Relaxed structures: Cmcm CaTi2O4(001) on I4/mcm CuAl2(110)

7 cells of CaTi2O4(001) on 5 of CuAl2(110), with [110] along [1-1-1]; the film is strained by +2.3% and −4.8% in the plane and +1.6% along its normal. The learned potential PET-MAD placed the film on the substrate, for up to three pairs of terminations. DFT then relaxed up to 6 Å on each side of the interface, with the rest of the substrate held and the rest of the film rigid, and the same atoms of each slab alone.

The interface (60 Al, 21 Ca, 30 Cu, 84 O and 42 Ti atoms), relaxed in r2SCAN+rVV10:
237
Lattice="-2.3956 4.2355 0 -19.1649 -8.4711 0 0 0 40.32" pbc="T T F"
Al -19.168 -6.35 6.962
Al -14.377 -6.35 6.962
Al -11.981 -2.114 6.962
Al -7.19 -2.114 6.962
Al -4.795 2.121 6.962
Cu -20.363 -4.234 7.4
Cu -17.966 -4.235 7.397
Cu -15.572 -4.234 7.4
Cu -13.175 -4.235 7.397
Cu -10.781 -4.234 7.4
Cu -10.78 0 7.397
Cu -8.385 0.002 7.4
Cu -5.988 0 7.397
Cu -3.594 0.002 7.4
Cu -1.197 0 7.397
Al -16.77 -6.352 8.11
Al -14.374 -2.116 8.11
Al -9.583 -2.116 8.11
Al -4.792 -2.116 8.11
Al -2.396 2.119 8.11
Al -19.166 -7.717 9.503
Al -19.167 -4.982 9.501
Al -14.375 -4.982 9.501
Al -16.77 -3.481 9.503
Al -11.979 -3.481 9.503
Al -11.98 -0.746 9.501
Al -7.188 -0.746 9.501
Al -2.397 -0.746 9.501
Al -9.584 0.754 9.503
Al -4.792 0.754 9.503
Al -16.769 -6.353 10.836
Al -14.373 -2.117 10.836
Al -9.582 -2.117 10.836
Al -4.791 -2.117 10.836
Al -2.395 2.118 10.836
Cu -20.363 -4.236 11.588
Cu -17.967 -4.236 11.588
Cu -15.572 -4.236 11.588
Cu -13.176 -4.235 11.588
Cu -10.78 -4.236 11.588
Cu -10.78 0 11.588
Cu -8.385 0 11.588
Cu -5.989 0 11.588
Cu -3.593 0 11.588
Cu -1.198 0 11.588
Al -19.165 -6.353 12.358
Al -14.374 -6.353 12.358
Al -11.978 -2.118 12.358
Al -7.187 -2.118 12.358
Al -4.791 2.118 12.358
Al -16.783 -5.009 13.627
Al -19.156 -3.45 13.624
Al -14.362 -3.433 13.629
Al -2.421 0.765 13.645
Al -2.387 3.443 13.632
Al -11.964 -4.987 13.668
Al -9.569 -3.437 13.747
Al -4.823 -0.812 13.707
Al -9.599 -0.722 13.821
Al -7.229 0.722 13.779
Al -19.133 -6.297 15.024
Al -16.762 -2.134 15.036
Al -4.811 2.083 15.01
Al -11.981 -2.075 15.107
Al -7.23 -2.136 15.187
Cu -15.567 -4.278 15.645
Cu -1.148 0.042 15.649
Cu -13.226 -4.253 15.697
Cu -20.355 -4.153 15.703
Cu -17.975 -4.216 15.712
Cu -10.848 -4.199 15.793
Cu -3.568 -0.033 15.75
Cu -5.986 0.019 15.877
Cu -10.825 -0.005 16.032
Cu -8.415 -0.018 16.182
Al -2.322 2.151 16.492
Al -16.751 -6.325 16.575
Al -14.488 -2.136 16.709
Al -4.7 -2.065 16.863
Al -9.735 -2.201 17.049
Al -2.187 -0.941 17.58
Al -16.614 -3.672 17.701
Al -19.236 -4.812 17.817
Al -12.288 -3.387 17.765
Al -19.347 -7.512 17.948
Al -12.463 -0.705 17.994
Al -6.851 -0.748 18.003
Al -4.343 0.742 17.999
Al -14.268 -5.182 18.173
Al -9.834 0.707 18.216
O -12.916 -1.024 19.739
O -9.868 -0.449 19.687
O -6.905 -0.018 19.709
O -3.845 0.57 19.748
O -19.716 -7.298 19.773
O -13.749 -5.936 19.8
O -16.739 -6.611 19.926
Ti -14.278 -2.704 19.938
Ti -11.19 -2.154 20.092
Ti -17.418 -3.354 20.23
Ti -8.212 -1.57 20.21
Ti -1.925 -0.408 20.218
Ti -20.318 -3.987 20.294
Ti -5.074 -1.048 20.257
O -15.621 -4.08 21.024
O -12.562 -3.468 21.009
O -9.514 -2.9 21.038
O -5.71 2.499 21.029
O -2.571 3.095 20.998
O -18.644 -4.748 21.136
O -6.431 -2.316 21.083
Ti -19.974 -6.297 21.486
Ti -16.884 -5.642 21.521
Ti -13.849 -4.959 21.47
Ti -10.807 -4.396 21.484
Ti -10.133 0.428 21.49
Ti -7.041 0.972 21.47
Ti -3.923 1.606 21.459
O -14.464 -1.741 21.808
O -11.394 -1.153 21.865
O -8.354 -0.569 21.925
O -5.259 0.005 21.897
O -2.14 0.627 21.894
O -18.209 -7.236 21.996
O -15.117 -6.57 21.964
Ca -15.798 -3.086 23.319
Ca -12.745 -2.48 23.306
Ca -9.677 -1.901 23.345
Ca -3.502 -0.712 23.331
O -20.117 -5.732 23.417
O -17.008 -5.081 23.449
O -13.935 -4.475 23.415
O -10.89 -3.897 23.407
Ca -18.879 -3.75 23.384
O -7.822 -3.29 23.419
Ca -6.587 -1.316 23.351
Ca -0.411 -0.121 23.356
O -7.118 1.537 23.409
O -4.038 2.137 23.4
O -18.221 -7.275 24.831
O -15.141 -6.67 24.831
O -14.457 -1.829 24.831
O -11.377 -1.224 24.831
O -8.297 -0.619 24.831
O -5.217 -0.014 24.831
O -2.136 0.591 24.831
Ti -20.012 -6.261 25.262
Ti -16.931 -5.656 25.262
Ti -13.851 -5.051 25.262
Ti -10.771 -4.446 25.262
Ti -10.087 0.395 25.262
Ti -7.007 1 25.262
Ti -3.927 1.605 25.262
O -18.685 -4.841 25.913
O -15.605 -4.236 25.913
O -12.524 -3.631 25.913
O -9.444 -3.026 25.913
O -6.364 -2.42 25.913
O -5.68 2.42 25.913
O -2.6 3.025 25.913
Ti -20.438 -4.023 26.559
Ti -17.358 -3.418 26.559
Ti -14.278 -2.813 26.559
Ti -11.198 -2.208 26.559
Ti -8.118 -1.603 26.559
Ti -5.038 -0.998 26.559
Ti -1.958 -0.393 26.559
O -19.833 -7.245 26.989
O -16.753 -6.64 26.989
O -13.673 -6.035 26.989
O -12.988 -1.195 26.989
O -9.908 -0.59 26.989
O -6.828 0.016 26.989
O -3.748 0.621 26.989
Ca -18.475 -5.953 28.457
Ca -15.395 -5.348 28.457
Ca -12.315 -4.743 28.457
O -20.335 -4.563 28.457
O -17.255 -3.958 28.457
O -14.175 -3.353 28.457
O -11.095 -2.748 28.457
O -8.015 -2.143 28.457
O -4.935 -1.538 28.457
Ca -11.631 0.098 28.457
Ca -8.55 0.703 28.457
Ca -5.47 1.308 28.457
Ca -2.39 1.913 28.457
O -4.251 3.303 28.457
O -19.83 -7.246 29.91
O -16.75 -6.641 29.91
O -13.67 -6.036 29.91
O -12.985 -1.195 29.91
O -9.905 -0.59 29.91
O -6.825 0.015 29.91
O -3.745 0.62 29.91
Ti -20.436 -4.021 30.322
Ti -17.356 -3.416 30.322
Ti -14.276 -2.811 30.322
Ti -11.196 -2.205 30.322
Ti -8.116 -1.6 30.322
Ti -5.035 -0.995 30.322
Ti -1.955 -0.39 30.322
O -18.683 -4.839 30.979
O -15.603 -4.234 30.979
O -12.523 -3.629 30.979
O -9.443 -3.024 30.979
O -6.363 -2.419 30.979
O -5.678 2.421 30.979
O -2.598 3.027 30.979
Ti -20.009 -6.263 31.657
Ti -16.929 -5.658 31.657
Ti -13.849 -5.053 31.657
Ti -10.768 -4.448 31.657
Ti -10.084 0.393 31.657
Ti -7.004 0.998 31.657
Ti -3.924 1.603 31.657
O -18.22 -7.293 32.099
O -15.14 -6.688 32.099
O -14.455 -1.848 32.099
O -11.375 -1.243 32.099
O -8.295 -0.638 32.099
O -5.215 -0.032 32.099
O -2.135 0.573 32.099
O -20.123 -5.651 33.416
O -17.043 -5.046 33.416
O -13.963 -4.441 33.416
Ca -18.873 -3.838 33.392
O -10.883 -3.836 33.416
Ca -15.793 -3.233 33.392
O -7.803 -3.231 33.416
Ca -12.713 -2.628 33.392
Ca -9.633 -2.023 33.392
Ca -6.553 -1.418 33.392
Ca -3.473 -0.813 33.392
O -7.118 1.61 33.416
O -4.038 2.215 33.416
Ca -2.788 4.028 33.392

The strained slab of Cmcm CaTi2O4(001) alone (21 Ca, 84 O and 42 Ti atoms), relaxed in r2SCAN+rVV10:
147
Lattice="-2.3956 4.2355 0 -19.1649 -8.4711 0 0 0 26.88" pbc="T T F"
O -16.757 -6.696 6.624
O -16.073 -1.856 6.624
O -12.993 -1.251 6.624
O -9.913 -0.645 6.624
O -6.833 -0.041 6.624
O -3.753 0.565 6.624
O -0.673 1.17 6.624
Ti -20.48 -3.871 7.183
Ti -17.4 -3.265 7.183
Ti -14.32 -2.66 7.183
Ti -11.24 -2.055 7.183
Ti -8.16 -1.45 7.183
Ti -5.08 -0.845 7.183
Ti -2 -0.239 7.183
O -18.719 -4.747 7.797
O -15.64 -4.142 7.797
O -12.56 -3.537 7.797
O -9.479 -2.932 7.797
O -6.399 -2.327 7.797
O -5.715 2.514 7.797
O -2.635 3.119 7.797
Ti -20.04 -6.207 8.278
Ti -16.96 -5.602 8.278
Ti -13.88 -4.997 8.278
Ti -10.8 -4.392 8.278
Ti -10.116 0.449 8.278
Ti -7.035 1.054 8.278
Ti -3.955 1.659 8.278
O -18.252 -7.229 8.819
O -15.171 -6.624 8.819
O -14.487 -1.783 8.819
O -11.407 -1.178 8.819
O -8.327 -0.573 8.819
O -5.247 0.032 8.819
O -2.167 0.637 8.819
O -20.136 -5.703 10.227
O -17.056 -5.098 10.227
O -13.976 -4.493 10.227
O -10.896 -3.888 10.227
Ca -18.913 -3.732 10.228
O -7.816 -3.283 10.227
Ca -15.833 -3.127 10.228
Ca -12.753 -2.522 10.228
Ca -9.673 -1.917 10.228
Ca -6.593 -1.312 10.228
Ca -3.513 -0.706 10.228
Ca -0.433 -0.101 10.228
O -7.132 1.558 10.227
O -4.052 2.163 10.227
O -18.241 -7.269 11.667
O -15.161 -6.663 11.667
O -14.476 -1.823 11.667
O -11.396 -1.218 11.667
O -8.316 -0.613 11.667
O -5.236 -0.008 11.667
O -2.156 0.597 11.667
Ti -20.031 -6.255 12.098
Ti -16.951 -5.65 12.098
Ti -13.871 -5.045 12.098
Ti -10.791 -4.44 12.098
Ti -10.107 0.401 12.098
Ti -7.027 1.006 12.098
Ti -3.946 1.611 12.098
O -18.704 -4.835 12.749
O -15.624 -4.229 12.749
O -12.544 -3.624 12.749
O -9.464 -3.019 12.749
O -6.384 -2.414 12.749
O -5.7 2.426 12.749
O -2.619 3.031 12.749
Ti -20.458 -4.017 13.396
Ti -17.378 -3.412 13.396
Ti -14.297 -2.807 13.396
Ti -11.217 -2.202 13.396
Ti -8.137 -1.597 13.396
Ti -5.057 -0.992 13.396
Ti -1.977 -0.387 13.396
O -19.852 -7.239 13.825
O -16.772 -6.634 13.825
O -13.692 -6.029 13.825
O -13.008 -1.189 13.825
O -9.928 -0.583 13.825
O -6.848 0.022 13.825
O -3.768 0.627 13.825
Ca -18.495 -5.947 15.293
Ca -15.415 -5.342 15.293
Ca -12.335 -4.737 15.293
O -20.355 -4.557 15.294
O -17.275 -3.952 15.294
O -14.195 -3.347 15.294
O -11.115 -2.742 15.294
O -8.035 -2.137 15.294
O -4.955 -1.532 15.294
Ca -11.65 0.104 15.293
Ca -8.57 0.709 15.293
Ca -5.49 1.314 15.293
Ca -2.41 1.919 15.293
O -4.27 3.309 15.294
O -19.849 -7.24 16.746
O -16.77 -6.635 16.746
O -13.689 -6.03 16.746
O -13.005 -1.189 16.746
O -9.925 -0.584 16.746
O -6.845 0.021 16.746
O -3.765 0.626 16.746
Ti -20.455 -4.015 17.158
Ti -17.375 -3.41 17.158
Ti -14.295 -2.804 17.158
Ti -11.215 -2.199 17.158
Ti -8.135 -1.594 17.158
Ti -5.055 -0.989 17.158
Ti -1.975 -0.384 17.158
O -18.703 -4.833 17.816
O -15.623 -4.228 17.816
O -12.543 -3.623 17.816
O -9.463 -3.018 17.816
O -6.383 -2.413 17.816
O -5.698 2.428 17.816
O -2.618 3.033 17.816
Ti -20.028 -6.257 18.493
Ti -16.948 -5.652 18.493
Ti -13.868 -5.047 18.493
Ti -10.788 -4.442 18.493
Ti -10.104 0.399 18.493
Ti -7.024 1.004 18.493
Ti -3.944 1.609 18.493
O -18.239 -7.287 18.935
O -15.159 -6.682 18.935
O -14.475 -1.842 18.935
O -11.395 -1.236 18.935
O -8.315 -0.631 18.935
O -5.235 -0.026 18.935
O -2.155 0.579 18.935
Ca -18.893 -3.832 20.228
Ca -15.813 -3.227 20.228
Ca -12.733 -2.622 20.228
Ca -9.652 -2.017 20.228
Ca -6.572 -1.412 20.228
Ca -3.492 -0.807 20.228
Ca -2.808 4.034 20.228
O -20.143 -5.645 20.252
O -17.063 -5.04 20.252
O -13.983 -4.435 20.252
O -10.902 -3.83 20.252
O -7.822 -3.225 20.252
O -7.138 1.616 20.252
O -4.058 2.221 20.252

The interface (60 Al, 21 Ca, 30 Cu, 84 O and 42 Ti atoms), relaxed in r2SCAN+rVV10:
237
Lattice="-2.3956 4.2355 0 -19.1649 -8.4711 0 0 0 40.32" pbc="T T F"
Al -19.173 -7.723 6.589
Al -19.17 -4.974 6.587
Al -14.379 -4.974 6.587
Al -16.778 -3.487 6.589
Al -11.986 -3.487 6.589
Al -11.983 -0.738 6.587
Al -7.192 -0.738 6.587
Al -2.401 -0.738 6.587
Al -9.591 0.748 6.589
Al -4.8 0.748 6.589
Al -16.774 -6.35 7.838
Al -14.378 -2.114 7.838
Al -9.587 -2.114 7.838
Al -4.796 -2.114 7.838
Al -2.4 2.121 7.838
Cu -20.366 -4.23 8.723
Cu -17.971 -4.231 8.726
Cu -15.575 -4.23 8.723
Cu -13.18 -4.231 8.726
Cu -10.784 -4.23 8.723
Cu -10.784 0.005 8.726
Cu -8.388 0.005 8.723
Cu -5.993 0.005 8.726
Cu -3.597 0.005 8.723
Cu -1.202 0.005 8.726
Al -19.17 -6.348 9.426
Al -14.379 -6.348 9.426
Al -11.984 -2.112 9.426
Al -7.192 -2.112 9.426
Al -4.797 2.123 9.426
Al -16.771 -5.002 10.82
Al -11.98 -5.002 10.82
Al -19.168 -3.454 10.822
Al -14.377 -3.455 10.822
Al -9.586 -3.454 10.822
Al -9.585 -0.767 10.82
Al -4.793 -0.767 10.82
Al -7.19 0.781 10.822
Al -2.399 0.781 10.822
Al -2.398 3.469 10.82
Al -19.165 -6.353 12.146
Al -14.374 -6.353 12.146
Al -11.978 -2.118 12.146
Al -7.187 -2.118 12.146
Al -4.791 2.118 12.146
Cu -20.391 -4.234 12.932
Cu -18.012 -4.227 12.912
Cu -15.615 -4.227 12.903
Cu -13.204 -4.221 12.885
Cu -10.788 -4.239 12.886
Cu -10.761 -0.004 12.878
Cu -8.338 0.003 12.899
Cu -5.943 -0.013 12.924
Cu -3.567 -0.003 12.936
Cu -1.197 0.003 12.94
Al -9.57 -2.124 13.606
Al -16.813 -6.341 13.682
Al -14.397 -2.103 13.669
Al -7.134 2.105 13.739
Al -2.398 2.117 13.725
Al -14.43 -4.896 14.98
Al -11.999 -3.511 14.96
Al -16.865 -3.425 14.971
Al -7.102 -0.76 14.994
Al -11.985 -0.706 14.952
Al -9.524 0.651 14.966
Al -19.208 -7.694 15.094
Al -19.256 -4.946 15.077
Al -2.34 -0.811 15.076
Al -4.702 0.687 15.096
Al -9.53 -2.154 16.246
Al -14.475 -2.04 16.359
Al -17.024 -6.285 16.459
Al -2.358 2.12 16.472
Al -6.912 1.999 16.564
Cu -15.693 -4.144 17.027
Cu -18.085 -4.173 17.124
Cu -13.262 -4.156 17.11
Cu -10.798 -4.202 17.107
Cu -8.281 -0.107 17.135
Cu -10.734 -0.04 17.084
Cu -5.838 -0.111 17.232
Cu -3.482 -0.128 17.201
Cu -20.437 -4.129 17.27
Al -7.087 -2.223 17.259
Al -11.982 -2.08 17.251
Cu -1.19 -0.009 17.253
Al -14.535 -6.252 17.393
Al -4.488 1.906 18.129
Al -19.364 -6.239 18.173
Ca -9.576 -2.06 19.61
Ca -18.748 -3.695 19.904
Ca -15.651 -3.335 19.944
O -19.821 -5.891 19.988
Ca -6.519 -1.292 20.044
O -4.103 2.037 20.001
Ca -12.614 -2.686 20.097
Ca -3.507 -0.637 20.066
Ca -2.654 3.849 20.05
O -16.952 -5.118 20.267
O -13.838 -4.526 20.28
O -10.747 -3.862 20.288
O -7.758 -3.171 20.277
O -7.088 1.669 20.295
O -2.023 0.51 21.446
O -18.042 -7.429 21.457
O -17.395 -2.556 21.502
O -14.342 -1.95 21.517
O -11.223 -1.327 21.489
O -8.25 -0.692 21.501
O -5.206 -0.056 21.54
Ti -19.828 -6.372 21.881
Ti -16.796 -5.745 21.924
Ti -13.728 -5.166 21.936
Ti -10.624 -4.51 21.936
Ti -10.003 0.288 21.856
Ti -6.984 0.984 21.927
Ti -3.891 1.568 21.939
O -2.461 2.926 22.527
O -18.526 -4.996 22.706
O -15.477 -4.383 22.716
O -12.392 -3.761 22.701
O -6.323 -2.528 22.709
O -5.623 2.345 22.683
O -9.301 -3.174 22.763
Ti -20.285 -4.127 23.206
Ti -1.852 -0.463 23.19
Ti -17.234 -3.493 23.255
Ti -14.16 -2.89 23.252
Ti -11.064 -2.273 23.253
Ti -8.053 -1.65 23.261
Ti -5.006 -1.044 23.255
O -19.694 -7.344 23.604
O -3.65 0.565 23.62
O -16.619 -6.774 23.675
O -15.947 -1.921 23.697
O -12.859 -1.318 23.681
O -9.792 -0.689 23.688
O -6.771 -0.069 23.696
Ca -18.368 -6.03 25.116
Ca -15.287 -5.424 25.116
Ca -12.207 -4.82 25.116
O -20.228 -4.64 25.117
O -17.148 -4.035 25.117
O -14.068 -3.43 25.117
O -10.988 -2.825 25.117
O -7.907 -2.22 25.117
O -4.827 -1.615 25.117
Ca -11.523 0.021 25.116
Ca -8.443 0.626 25.116
Ca -5.363 1.231 25.116
Ca -2.283 1.836 25.116
O -4.143 3.226 25.117
O -19.725 -7.321 26.585
O -16.645 -6.716 26.585
O -15.961 -1.876 26.585
O -12.881 -1.27 26.585
O -9.801 -0.665 26.585
O -6.72 -0.06 26.585
O -3.64 0.545 26.585
Ti -20.331 -4.101 27.015
Ti -17.251 -3.495 27.015
Ti -14.171 -2.89 27.015
Ti -11.091 -2.285 27.015
Ti -8.011 -1.68 27.015
Ti -4.931 -1.075 27.015
Ti -1.851 -0.47 27.015
O -18.578 -4.916 27.664
O -15.498 -4.311 27.664
O -12.418 -3.706 27.664
O -9.338 -3.101 27.664
O -6.258 -2.496 27.664
O -5.573 2.345 27.664
O -2.493 2.95 27.664
Ti -19.905 -6.338 28.313
Ti -16.825 -5.733 28.313
Ti -13.745 -5.128 28.313
Ti -10.665 -4.523 28.313
Ti -9.98 0.318 28.313
Ti -6.9 0.923 28.313
Ti -3.82 1.528 28.313
O -18.114 -7.351 28.743
O -17.43 -2.511 28.743
O -14.35 -1.905 28.743
O -11.27 -1.301 28.743
O -8.19 -0.695 28.743
O -5.109 -0.09 28.743
O -2.029 0.515 28.743
O -20.008 -5.794 30.192
O -16.928 -5.189 30.192
O -13.848 -4.584 30.192
O -10.768 -3.979 30.192
Ca -18.783 -3.824 30.178
O -7.688 -3.374 30.192
Ca -15.703 -3.218 30.178
Ca -12.623 -2.613 30.178
Ca -9.543 -2.008 30.178
Ca -6.463 -1.403 30.178
Ca -3.382 -0.798 30.178
O -7.004 1.467 30.192
O -3.924 2.072 30.192
Ca -2.698 4.043 30.178
O -18.123 -7.312 31.583
O -17.438 -2.472 31.583
O -14.358 -1.867 31.583
O -11.278 -1.261 31.583
O -8.198 -0.656 31.583
O -5.118 -0.051 31.583
O -2.038 0.554 31.583
Ti -19.911 -6.297 32.124
Ti -16.831 -5.692 32.124
Ti -13.751 -5.087 32.124
Ti -10.671 -4.482 32.124
Ti -9.986 0.358 32.124
Ti -6.906 0.964 32.124
Ti -3.826 1.569 32.124
O -18.592 -4.835 32.654
O -15.512 -4.23 32.654
O -12.432 -3.625 32.654
O -9.352 -3.02 32.654
O -6.272 -2.415 32.654
O -5.587 2.426 32.654
O -2.507 3.031 32.654
Ti -20.356 -3.937 33.216
Ti -17.276 -3.332 33.216
Ti -14.196 -2.727 33.216
Ti -11.116 -2.121 33.216
Ti -8.036 -1.516 33.216
Ti -4.956 -0.911 33.216
Ti -1.876 -0.306 33.216
O -19.713 -7.379 33.782
O -16.633 -6.774 33.782
O -15.948 -1.933 33.782
O -12.868 -1.328 33.782
O -9.788 -0.723 33.782
O -6.708 -0.118 33.782
O -3.628 0.487 33.782

The strained slab of Cmcm CaTi2O4(001) alone (21 Ca, 84 O and 42 Ti atoms), relaxed in r2SCAN+rVV10:
147
Lattice="-2.3956 4.2355 0 -19.1649 -8.4711 0 0 0 26.88" pbc="T T F"
Ca -18.79 -3.867 6.594
Ca -15.71 -3.262 6.594
Ca -12.63 -2.657 6.594
Ca -9.549 -2.052 6.594
Ca -6.469 -1.447 6.594
Ca -3.389 -0.842 6.594
Ca -2.705 3.999 6.594
O -20.035 -5.697 6.651
O -16.955 -5.091 6.651
O -13.875 -4.486 6.651
O -10.794 -3.881 6.651
O -7.714 -3.276 6.651
O -7.03 1.564 6.651
O -3.95 2.17 6.651
O -18.126 -7.357 7.948
O -17.442 -2.516 7.948
O -14.362 -1.911 7.948
O -11.282 -1.306 7.948
O -8.201 -0.701 7.948
O -5.121 -0.096 7.948
O -2.041 0.509 7.948
Ti -19.919 -6.31 8.39
Ti -16.839 -5.705 8.39
Ti -13.758 -5.1 8.39
Ti -10.678 -4.495 8.39
Ti -9.994 0.346 8.39
Ti -6.914 0.951 8.39
Ti -3.834 1.556 8.39
O -18.585 -4.925 9.115
O -15.505 -4.32 9.115
O -12.425 -3.715 9.115
O -9.345 -3.109 9.115
O -6.265 -2.505 9.115
O -5.581 2.336 9.115
O -2.5 2.941 9.115
Ti -20.344 -4.082 9.715
Ti -17.263 -3.477 9.715
Ti -14.183 -2.872 9.715
Ti -11.103 -2.267 9.715
Ti -8.023 -1.662 9.715
Ti -4.943 -1.057 9.715
Ti -1.863 -0.452 9.715
O -19.732 -7.323 10.125
O -16.652 -6.718 10.125
O -15.967 -1.878 10.125
O -12.887 -1.273 10.125
O -9.807 -0.668 10.125
O -6.727 -0.062 10.125
O -3.647 0.543 10.125
Ca -18.377 -6.019 11.586
Ca -15.297 -5.414 11.586
Ca -12.216 -4.809 11.586
O -20.237 -4.63 11.587
O -17.157 -4.024 11.587
O -14.077 -3.419 11.587
O -10.997 -2.814 11.587
O -7.917 -2.209 11.587
O -4.837 -1.604 11.587
Ca -11.532 0.032 11.586
Ca -8.452 0.637 11.586
Ca -5.372 1.242 11.586
Ca -2.292 1.847 11.586
O -4.152 3.236 11.587
O -19.734 -7.311 13.055
O -16.654 -6.706 13.055
O -15.97 -1.865 13.055
O -12.89 -1.26 13.055
O -9.81 -0.655 13.055
O -6.73 -0.05 13.055
O -3.649 0.555 13.055
Ti -20.34 -4.09 13.485
Ti -17.26 -3.485 13.485
Ti -14.18 -2.88 13.485
Ti -11.1 -2.275 13.485
Ti -8.02 -1.67 13.485
Ti -4.94 -1.065 13.485
Ti -1.86 -0.46 13.485
O -18.587 -4.906 14.134
O -15.507 -4.301 14.134
O -12.427 -3.695 14.134
O -9.347 -3.09 14.134
O -6.267 -2.485 14.134
O -5.582 2.355 14.134
O -2.502 2.96 14.134
Ti -19.914 -6.327 14.783
Ti -16.834 -5.722 14.783
Ti -13.754 -5.117 14.783
Ti -10.674 -4.512 14.783
Ti -9.989 0.328 14.783
Ti -6.909 0.934 14.783
Ti -3.829 1.539 14.783
O -18.123 -7.341 15.213
O -17.439 -2.5 15.213
O -14.359 -1.895 15.213
O -11.279 -1.29 15.213
O -8.199 -0.685 15.213
O -5.119 -0.08 15.213
O -2.038 0.525 15.213
Ca -18.792 -3.813 16.647
Ca -15.712 -3.208 16.647
Ca -12.632 -2.603 16.647
Ca -9.552 -1.998 16.647
Ca -6.472 -1.393 16.647
Ca -3.392 -0.788 16.647
Ca -2.707 4.053 16.647
O -20.018 -5.784 16.662
O -16.937 -5.179 16.662
O -13.857 -4.574 16.662
O -10.777 -3.969 16.662
O -7.697 -3.364 16.662
O -7.013 1.477 16.662
O -3.933 2.082 16.662
O -18.132 -7.302 18.053
O -17.447 -2.461 18.053
O -14.367 -1.856 18.053
O -11.287 -1.251 18.053
O -8.207 -0.646 18.053
O -5.127 -0.041 18.053
O -2.047 0.564 18.053
Ti -19.92 -6.287 18.593
Ti -16.84 -5.682 18.593
Ti -13.76 -5.077 18.593
Ti -10.68 -4.472 18.593
Ti -9.995 0.369 18.593
Ti -6.915 0.974 18.593
Ti -3.835 1.579 18.593
O -18.601 -4.825 19.124
O -15.521 -4.22 19.124
O -12.441 -3.615 19.124
O -9.361 -3.01 19.124
O -6.281 -2.404 19.124
O -5.597 2.436 19.124
O -2.517 3.041 19.124
Ti -20.365 -3.926 19.686
Ti -17.285 -3.321 19.686
Ti -14.205 -2.716 19.686
Ti -11.125 -2.111 19.686
Ti -8.045 -1.506 19.686
Ti -4.965 -0.901 19.686
Ti -1.885 -0.296 19.686
O -19.722 -7.369 20.252
O -16.642 -6.764 20.252
O -15.957 -1.923 20.252
O -12.877 -1.318 20.252
O -9.797 -0.713 20.252
O -6.717 -0.108 20.252
O -3.637 0.497 20.252
